Relaxed structures from a DFT study of CF3COOH adsorbed on Mo(110), with half a layer of O in threefold hollows (2×1)

They can include metastable forms and reference structures, such as a clean host or a free molecule. Learned potentials proposed many of the starting structures, and made any amorphous part.

A slab (C2F3HMo64O10), relaxed in vdW-DF2 with the first 32 atoms held:
80
Lattice="11.1831 0 0 -3.7277 10.5435 0 0 0 29.7772" pbc="T T F"
Mo 0.932 1.318 5.134
Mo 3.727 1.318 5.134
Mo 6.523 1.318 5.134
Mo 9.319 1.318 5.134
Mo 0 3.954 5.134
Mo 2.796 3.954 5.134
Mo 5.592 3.954 5.134
Mo 8.387 3.954 5.134
Mo -0.932 6.59 5.134
Mo 1.864 6.59 5.134
Mo 4.66 6.59 5.134
Mo 7.456 6.59 5.134
Mo -1.864 9.226 5.134
Mo 0.932 9.226 5.134
Mo 3.727 9.226 5.134
Mo 6.523 9.226 5.134
Mo 0 0 7.417
Mo 2.796 0 7.417
Mo 5.592 0 7.417
Mo 8.387 0 7.417
Mo -0.932 2.636 7.417
Mo 1.864 2.636 7.417
Mo 4.66 2.636 7.417
Mo 7.456 2.636 7.417
Mo -1.864 5.272 7.417
Mo 0.932 5.272 7.417
Mo 3.727 5.272 7.417
Mo 6.523 5.272 7.417
Mo -2.796 7.907 7.417
Mo 0 7.907 7.417
Mo 2.796 7.907 7.417
Mo 5.592 7.907 7.417
Mo 0.924 1.322 9.731
Mo 3.703 1.338 9.688
Mo 6.509 1.336 9.748
Mo 9.299 1.335 9.683
Mo 0.008 3.954 9.749
Mo 2.779 3.963 9.695
Mo 5.592 3.961 9.746
Mo 8.369 3.969 9.681
Mo -0.936 6.599 9.738
Mo 1.84 6.611 9.67
Mo 4.655 6.599 9.73
Mo 7.437 6.611 9.681
Mo -1.864 9.231 9.734
Mo 0.915 9.243 9.681
Mo 3.723 9.236 9.741
Mo 6.498 9.236 9.677
Mo 5.463 0.095 11.945
Mo 11.049 0.081 11.929
Mo 10.12 2.737 11.948
Mo 3.602 5.407 11.912
Mo 9.199 5.353 11.941
Mo 2.67 7.983 11.95
Mo 8.255 7.998 11.943
Mo 1.909 2.631 12.04
Mo 7.507 2.6 12.017
Mo 4.559 2.691 11.975
Mo 0.956 5.243 12
Mo 6.558 5.23 12.007
Mo 0.034 7.87 12.011
Mo 5.627 7.873 12.011
Mo -0.918 10.498 11.994
Mo 4.689 10.502 12.013
O 1.317 0.89 13.123
O 6.945 0.928 13.139
O 6.044 3.575 13.145
O -0.512 6.202 13.138
O 5.083 6.193 13.131
O -1.446 8.833 13.128
O 4.129 8.832 13.134
O 0.412 3.564 13.215
O 3.187 2.79 14.092
H 0.993 3.489 14.739
C 2.806 3.103 15.233
O 1.594 3.462 15.568
F 4.872 2.323 16.155
C 3.841 3.171 16.391
F 4.331 4.448 16.46
F 3.277 2.858 17.587

A slab (C2F3HMo64O10), relaxed in rev-vdW-DF2 with the first 32 atoms held:
80
Lattice="10.9054 0 0 -3.6351 10.2817 0 0 0 29.0377" pbc="T T F"
Mo 0.909 1.286 5.007
Mo 3.635 1.286 5.007
Mo 6.361 1.286 5.007
Mo 9.088 1.286 5.007
Mo 0 3.856 5.007
Mo 2.727 3.856 5.007
Mo 5.453 3.856 5.007
Mo 8.179 3.856 5.007
Mo -0.909 6.426 5.007
Mo 1.817 6.426 5.007
Mo 4.544 6.426 5.007
Mo 7.27 6.426 5.007
Mo -1.817 8.997 5.007
Mo 0.909 8.997 5.007
Mo 3.635 8.997 5.007
Mo 6.361 8.997 5.007
Mo 0 0 7.232
Mo 2.727 0 7.232
Mo 5.453 0 7.232
Mo 8.179 0 7.232
Mo -0.909 2.57 7.232
Mo 1.817 2.57 7.232
Mo 4.544 2.57 7.232
Mo 7.27 2.57 7.232
Mo -1.817 5.141 7.232
Mo 0.909 5.141 7.232
Mo 3.635 5.141 7.232
Mo 6.361 5.141 7.232
Mo -2.727 7.711 7.232
Mo 0 7.711 7.232
Mo 2.727 7.711 7.232
Mo 5.453 7.711 7.232
Mo 3.616 1.305 9.441
Mo 9.064 1.304 9.434
Mo 8.162 3.87 9.428
Mo 7.251 6.44 9.429
Mo 0.893 9.012 9.443
Mo 6.34 9.017 9.438
Mo 0.9 1.293 9.495
Mo 6.358 1.295 9.493
Mo -0.012 3.855 9.481
Mo 2.706 3.87 9.45
Mo 5.441 3.865 9.498
Mo -0.914 6.431 9.479
Mo 1.812 6.442 9.464
Mo 4.525 6.438 9.513
Mo -1.831 9.009 9.488
Mo 3.627 9.005 9.499
Mo 5.328 0.084 11.648
Mo 10.78 0.094 11.648
Mo 9.887 2.675 11.639
Mo 8.982 5.252 11.623
Mo 8.05 7.806 11.639
Mo 2.715 0.008 11.701
Mo 7.282 2.536 11.7
Mo 1.811 2.564 11.707
Mo 4.432 2.671 11.663
Mo 0.889 5.146 11.701
Mo 6.383 5.115 11.691
Mo 3.562 5.168 11.689
Mo -0.066 7.713 11.677
Mo 5.452 7.686 11.691
Mo 2.586 7.797 11.721
Mo 4.547 10.252 11.697
O 1.288 0.936 12.83
O 6.77 0.92 12.833
O 0.396 3.49 12.844
O 5.871 3.483 12.833
O -0.53 6.068 12.834
O 5.03 6.053 12.846
O -1.454 8.66 12.831
H 1.38 8.714 12.798
O 4.11 8.641 12.857
O 2.389 6.034 13.265
C 2.552 5.595 14.541
O 2.979 4.509 14.826
F 0.901 7.154 15.294
C 2.124 6.66 15.586
F 3.008 7.682 15.569
F 2.095 6.132 16.812

A slab (C2F3HMo64O10), relaxed in vdW-DF2 with the first 32 atoms held:
80
Lattice="11.1831 0 0 -3.7277 10.5435 0 0 0 29.7772" pbc="T T F"
Mo 0.932 1.318 5.134
Mo 3.727 1.318 5.134
Mo 6.523 1.318 5.134
Mo 9.319 1.318 5.134
Mo 0 3.954 5.134
Mo 2.796 3.954 5.134
Mo 5.592 3.954 5.134
Mo 8.387 3.954 5.134
Mo -0.932 6.59 5.134
Mo 1.864 6.59 5.134
Mo 4.66 6.59 5.134
Mo 7.456 6.59 5.134
Mo -1.864 9.226 5.134
Mo 0.932 9.226 5.134
Mo 3.727 9.226 5.134
Mo 6.523 9.226 5.134
Mo 0 0 7.417
Mo 2.796 0 7.417
Mo 5.592 0 7.417
Mo 8.387 0 7.417
Mo -0.932 2.636 7.417
Mo 1.864 2.636 7.417
Mo 4.66 2.636 7.417
Mo 7.456 2.636 7.417
Mo -1.864 5.272 7.417
Mo 0.932 5.272 7.417
Mo 3.727 5.272 7.417
Mo 6.523 5.272 7.417
Mo -2.796 7.907 7.417
Mo 0 7.907 7.417
Mo 2.796 7.907 7.417
Mo 5.592 7.907 7.417
Mo 0.927 1.325 9.737
Mo 3.71 1.338 9.683
Mo 6.523 1.33 9.738
Mo 9.295 1.337 9.673
Mo -0.008 3.954 9.725
Mo 2.776 3.968 9.691
Mo 5.581 3.965 9.743
Mo 8.37 3.971 9.668
Mo -0.933 6.596 9.724
Mo 1.862 6.606 9.708
Mo 7.437 6.604 9.669
Mo -1.873 9.239 9.727
Mo 0.916 9.242 9.682
Mo 3.722 9.234 9.747
Mo 6.502 9.248 9.676
Mo 4.642 6.602 9.759
Mo 11.041 0.092 11.945
Mo 10.121 2.738 11.936
Mo 9.194 5.377 11.92
Mo 8.241 8.001 11.931
Mo 5.45 0.068 11.952
Mo 1.874 2.614 12.01
Mo 7.486 2.587 12.004
Mo 4.53 2.743 11.962
Mo 6.566 5.231 11.992
Mo 0.927 5.259 11.994
Mo 3.637 5.286 11.996
Mo -0.05 7.893 11.974
Mo 5.611 7.867 11.992
Mo 2.633 8.003 12.025
Mo -0.924 10.54 12.001
Mo 4.687 10.504 12.002
O 1.318 0.944 13.126
O 6.94 0.932 13.128
O 0.398 3.561 13.136
O 6.019 3.557 13.131
O -0.548 6.206 13.124
O 5.167 6.196 13.141
O -1.491 8.865 13.121
H 1.459 8.949 13.128
O 4.227 8.852 13.152
O 2.471 6.176 13.644
C 2.636 5.764 14.933
O 3.072 4.688 15.258
F 0.909 7.282 15.676
F 3.017 7.934 15.884
C 2.18 6.852 15.957
F 2.202 6.373 17.22
